Relaxed structures: amorphous Hf48La28Al24 oxide

A learned potential made each cell by melting and quenching, and DFT then relaxed it at 0 K.

A cell of the glass, with its volume free (Al9Hf18La11O66), relaxed in r2SCAN+rVV10:
104
Lattice="11.0871 0 0 0 11.0871 0 0 0 11.0871" pbc="T T T"
O 7.934 3.798 0.161
Hf 2.901 8.15 0.151
O 4.692 3.036 0.287
Hf 9.503 2.472 0.385
Hf 6.102 4.656 0.484
O 3.938 0.326 0.591
O 6.862 6.631 0.68
O 4.768 8.466 0.776
La 0.356 5.626 1.024
Hf 3.106 2.104 1.173
O 8.723 0.803 1.374
O 8.513 9.023 1.472
O 2.369 6.822 1.579
O 2.389 9.538 1.64
La 11.026 10.434 1.551
O 4.768 5.507 1.705
O 1.717 3.602 1.772
O 9.405 5.85 1.851
O 5.977 0.584 2.035
O 0.065 8.255 2.105
Hf 4.452 10.02 2.125
O 10.071 3.157 2.255
O 6.808 3.32 2.478
Hf 5.711 7.133 2.457
Hf 7.655 10.563 2.542
O 1.436 1.206 2.576
O 6.243 9.112 2.827
Al 0.59 2.812 2.943
Hf 8.473 4.483 2.9
O 4.002 2.613 2.951
La 3.178 4.939 3.269
Hf 1.73 7.948 3.27
O 3.907 8.268 3.314
O 0.735 5.959 3.361
O 7.4 6.241 3.382
La 9.344 7.724 3.456
Hf 5.757 2.097 3.726
O 3.936 11.067 3.829
Al 2.193 0.312 3.924
O 8.998 10.143 3.877
O 1.367 9.868 4.122
O 5.109 6.282 4.212
O 6.646 0.267 4.5
O 0.437 3.184 4.611
O 9.076 4.579 4.749
O 2.514 6.779 4.876
Al 4.101 7.513 5.023
O 6.327 3.5 5.106
O 10.933 7.824 5.32
O 2.044 1.092 5.468
O 2.9 4.109 5.525
La 0.48 5.448 5.659
O 10.093 0.165 5.849
O 4.634 1.773 5.829
La 7.091 5.771 5.778
O 8.304 8.424 5.849
Hf 8.182 10.543 5.824
Hf 4.756 10.78 5.829
O 3.882 9.007 5.903
Al 2.949 2.437 6.189
La 9.855 2.431 6.174
La 0.962 10.209 6.501
O 7.697 1.415 6.595
O 4.747 6.638 6.583
Al 3.601 5.282 6.672
Al 9.766 7.857 6.669
O 6.263 10.065 6.946
Hf 6.231 2.7 7.025
O 9.423 6.212 7.1
O 4.644 4.099 7.458
O 7.584 4.081 7.458
O 2.189 5.958 7.5
O 3.515 10.924 7.468
O 10.865 3.753 7.808
O 2.501 2.599 7.884
O 10.792 8.612 7.912
O 8.624 10.333 7.894
O 0.083 0.971 8.209
La 4.566 8.305 8.233
Al 7.038 9.907 8.638
O 5.215 1.91 8.841
La 9.033 4.921 8.995
O 6.826 8.163 9.039
Hf 0.85 2.674 9.201
Al 2.16 6.056 9.219
Hf 4.022 3.519 9.329
Hf 9.743 0.08 9.371
Hf 3.637 0.227 9.406
O 5.47 10.49 9.452
Al 10.803 8.152 9.593
O 8.599 1.709 9.734
O 2.761 9.557 9.711
O 2.191 4.427 9.836
O 5.542 4.81 9.751
O 3.597 6.891 9.764
O 1.04 7.115 10.11
O 9.402 7.18 10.096
O 2.592 1.902 10.24
O 7.871 10.21 10.272
O 10.682 9.677 10.431
O 10.661 3.853 10.463
La 6.513 1.157 10.839
O 11.009 1.269 10.817
Hf 7.835 8.135 10.85

A cell of the glass, with its volume free (Al10Hf17La10O64), relaxed in r2SCAN+rVV10:
101
Lattice="11.0222 0 0 0 11.0222 0 0 0 11.0222" pbc="T T T"
O 4.622 7.565 0.096
Hf 6.213 0.307 0.298
O 7.948 10.201 0.299
O 4.278 0.997 0.398
O 3.954 4.78 0.414
O 9.578 1.946 0.451
O 1.512 10.893 0.538
O 1.316 7.722 0.709
Hf 10.392 6.505 0.886
Hf 0.397 1.481 1.038
O 0.198 4.482 1.017
O 6.786 1.932 1.339
La 4.613 2.899 1.888
O 6.592 4.76 1.854
La 3.273 6.745 1.916
Hf 0.985 9.429 1.909
O 5.835 10.217 1.922
O 10.19 8.291 1.976
O 9.038 5.814 2.187
O 3.003 9.107 2.249
O 10.669 10.981 2.219
La 8.485 3.248 2.337
La 8.248 9.742 2.552
O 0.815 6.327 2.738
O 2.904 4.491 2.838
Al 7.408 6.023 2.791
O 6.695 7.615 2.809
Al 4.326 10.142 2.796
O 0.761 2.203 2.876
Hf 0.911 4.314 2.989
O 3.771 0.635 3.385
O 0.999 9.792 3.931
O 9.242 0.976 4.006
O 4.408 6.362 4.027
O 10.249 4.317 4.138
Hf 0.218 0.587 4.225
O 4.538 2.947 4.153
Al 5.601 7.626 4.188
O 7.285 2.826 4.334
O 4.729 9.211 4.32
La 10.409 7.016 4.375
O 7.648 5.611 4.457
O 9.074 8.826 4.626
O 7.074 10.683 4.736
Hf 3.593 4.599 4.834
Al 7.772 1.293 4.889
Al 3.807 1.458 4.943
O 1.541 4.383 5.04
O 1.662 7.493 5.324
O 1.972 0.949 5.386
La 2.572 9.596 5.748
Al 5.804 9.802 5.735
Al 10.896 4.125 5.808
Hf 7.294 4.263 5.821
O 6.233 7.932 5.794
O 5.351 4.72 6.048
O 4.723 0.229 6.135
Hf 8.717 10.04 6.115
O 10.66 10.776 6.114
O 3.341 2.728 6.187
O 9.17 3.835 6.511
O 8.338 1.177 6.568
O 0.17 2.547 6.664
O 3.386 5.588 6.749
O 0.027 5.694 6.79
Al 1.851 2.057 7.042
Hf 1.79 6.678 7.08
O 6.226 2.656 7.208
Hf 5.432 6.553 7.193
O 6.87 10.064 7.232
O 7.374 5.756 7.3
O 4.081 8.258 7.317
Al 9.536 2.278 7.42
O 9.407 9.018 7.636
Hf 4.404 3.516 7.732
O 1.18 8.642 7.692
Hf 6.046 0.812 7.973
O 1.719 0.595 8.149
Hf 0.04 10.37 8.117
O 2.331 3.376 8.312
La 9.297 5.49 8.506
O 9.861 0.885 8.684
O 4.34 1.638 8.751
O 5.044 5.067 8.764
O 6.137 7.507 8.902
O 9.115 3.235 8.972
O 2.672 6.876 9.077
Hf 4.397 8.542 9.373
La 8.057 8.888 9.52
O 7.233 1.201 9.595
O 5.495 10.247 9.576
Hf 1.246 8.137 9.787
O 2.74 9.64 9.766
Al 8.873 1.76 9.894
O 0.163 6.332 9.856
O 10.71 9.415 9.862
Hf 2.871 0.683 10.049
La 2.012 4.579 10.189
O 8.65 6.722 10.581
La 6.009 5.793 10.715
O 1.812 2.259 10.826

A cell of the glass, with its volume free (Al8Hf18La10O63), relaxed in r2SCAN+rVV10:
99
Lattice="11.0497 0 0 0 11.0497 0 0 0 11.0497" pbc="T T T"
O 2.748 4.431 0.09
O 8.301 4.577 0.15
O 9.179 0.876 0.291
O 4.088 7.879 0.442
O 6.67 8.616 0.639
Hf 6.677 3.937 1.044
O 9.797 7.855 1.004
O 3.358 10.752 1.002
La 2.052 8.97 1.248
La 0.953 3.862 1.283
O 4.736 3.106 1.514
La 5.375 0.746 1.645
O 1.4 1.416 1.669
O 10.227 5.412 1.782
Al 8.825 1.29 1.969
O 7.592 10.903 2.105
O 7.533 2.514 2.243
O 10.119 2.629 2.22
O 1.49 6.713 2.226
La 5.829 7.316 2.232
O 6.743 5.133 2.701
Hf 10.558 7.252 2.728
O 0.486 9.01 3.051
O 4.071 6.101 3.216
O 9.637 0.411 3.421
Hf 0.393 1.444 3.445
La 8.884 4.192 3.461
Al 2.656 7.018 3.501
O 1.814 3.454 3.59
O 3.238 8.783 3.581
La 4.322 3.892 3.729
O 6.068 9.348 3.7
O 8.869 8.405 3.771
Hf 7.977 10.18 3.905
O 5.257 1.725 4.029
O 10.025 6.138 4.354
O 1.386 0.247 4.636
Al 4.618 9.229 4.69
O 10.782 2.783 4.85
Hf 1.271 9.365 4.864
O 1.776 7.186 4.999
Al 1.355 3.807 5.302
O 4.366 10.747 5.548
O 7.424 0.229 5.588
O 2.884 4.931 5.724
Hf 9.266 7.478 5.654
O 4.639 7.915 5.843
Hf 5.677 1.273 5.861
O 8.33 3.618 5.865
O 10.69 9.005 5.93
O 5.556 3.684 6.107
O 7.585 6.287 6.084
Al 9.936 3.204 6.312
O 2.118 2.615 6.423
O 0.115 4.513 6.504
Al 7.071 4.638 6.526
Hf 3.107 6.932 6.529
O 7.948 8.763 6.615
O 2.336 9.237 6.642
Hf 3.684 3.746 7.285
O 4.289 1.698 7.433
O 9.9 6.912 7.528
Hf 3.578 10.578 7.507
Hf 7.747 10.536 7.617
O 10.264 2.172 7.667
O 5.651 10.827 7.736
O 4.169 5.705 7.922
O 1.729 7.057 8.008
Hf 7.567 7.28 8.15
O 7.367 1.539 8.175
Hf 1.098 2.292 8.225
O 7.114 5.077 8.247
Hf 0.27 5.62 8.216
La 0.429 9.262 8.348
O 1.934 0.448 8.435
O 1.953 4.181 8.471
O 9.47 10.413 8.642
O 4.84 3.585 9.045
O 7.141 9.18 9.01
O 3.681 9.26 9.001
Al 5.603 5.287 9.119
Hf 5.584 1.459 9.2
O 5.798 7.098 9.199
O 10.178 4.575 9.442
La 8.942 2.508 9.79
O 8.669 7.287 9.773
La 2.938 6.396 10.073
Hf 5.368 8.927 10.15
O 0.726 2.257 10.199
O 0.564 6.516 10.227
O 3.726 1.792 10.381
O 5.756 10.927 10.455
O 0.965 10.086 10.593
O 6.564 2.415 10.693
Hf 1.997 0.766 10.897
Al 4.182 3.491 10.851
O 5.34 5.066 10.901
Hf 9.692 6.056 10.903
La 8.649 9.644 10.98

A cell of the glass, with its volume free (Al9Hf17La11O64), relaxed in r2SCAN+rVV10:
101
Lattice="11.1452 0 0 0 11.1452 0 0 0 11.1452" pbc="T T T"
O 7.498 5.202 0.141
La 8.319 8.835 0.426
O 3.569 0.02 0.474
Al 10.011 1.336 0.576
La 6.589 2.929 0.588
O 3.793 6.648 0.732
O 9.862 10.69 0.739
O 0.572 1.513 1.236
Hf 3.439 4.71 1.284
O 2.999 2.705 1.385
La 11.111 5.601 1.395
O 7.358 10.665 1.488
O 6.359 7.6 1.656
Al 3.691 1.133 1.772
La 0.737 10.201 1.812
O 9.009 6.8 1.921
Hf 4.444 8.035 2.02
Hf 7.189 5.778 2.115
O 5.304 4.648 2.244
O 9.198 1.442 2.261
O 5.327 1.45 2.414
O 7.814 3.861 2.566
O 2.092 5.456 2.618
O 2.419 8.574 2.635
Al 8.755 10.937 2.569
O 10.805 3.627 2.749
O 4.883 9.895 2.698
Al 6.165 11.046 2.658
O 2.525 0.62 2.971
O 9.578 9.435 3.015
Al 9.197 2.961 3.088
Hf 1.228 2.329 3.228
O 0.123 7.162 3.356
O 4.234 7.185 3.799
O 7.43 0.091 3.916
Hf 9.308 7.547 3.878
O 0.147 0.766 3.995
O 7.631 6.272 4.042
Hf 2.011 6.971 3.957
O 2.871 3.267 4.141
La 5.157 3.237 4.402
La 3.226 10.077 4.412
O 8.989 2.67 4.812
O 0.631 2.967 5.27
O 8.081 8.649 5.252
La 5.985 7.132 5.523
O 2.009 8.429 5.477
O 5.387 9.953 5.506
O 9.831 6.541 5.592
Hf 10.427 1.515 5.672
O 6.178 4.588 5.847
O 2.354 5.888 5.813
Hf 7.424 10.474 5.805
Hf 2.149 3.904 6.151
La 8.552 4.626 6.187
O 3.199 0.222 6.381
O 9.23 11.092 6.468
O 3.904 3.152 6.579
Al 4.805 10.943 6.849
O 6.206 0.859 6.979
O 0.494 0.479 7.11
O 7.436 6.554 7.33
Hf 2.511 7.521 7.254
O 4.51 7.828 7.283
O 9.887 2.511 7.442
La 9.327 7.937 7.371
O 7.176 9.547 7.648
Al 2.028 11.067 7.627
O 1.491 4.008 8.073
O 0.561 7.291 8.092
O 2.073 9.361 8.248
Hf 10.083 0.221 8.428
La 5.141 3.697 8.374
O 4.751 10.316 8.482
O 9.604 5.299 8.597
O 7.472 3.821 8.725
Hf 5.944 8.381 8.85
Hf 6.548 0.28 9.038
O 8.361 0.985 9.008
O 2.757 6.305 8.952
O 10.342 9.508 9.046
O 2.509 0.668 9.12
Hf 9.389 3.128 9.284
Hf 0.746 5.51 9.313
O 5.674 6.277 9.262
Hf 7.688 5.787 9.374
O 7.952 7.751 9.565
Al 0.579 8.489 9.561
O 5.634 1.825 9.846
O 10.739 1.411 9.913
Hf 3.249 10.083 10.04
Al 4.094 6.377 10.137
O 4.295 8.309 10.128
O 6.562 9.832 10.232
La 1.696 2.474 10.413
O 10.86 4.025 10.359
O 4.386 4.443 10.549
O 0.056 7.079 10.587
O 1.492 9.408 10.798
O 8.74 2.482 11.127
O 1.832 4.882 11.077
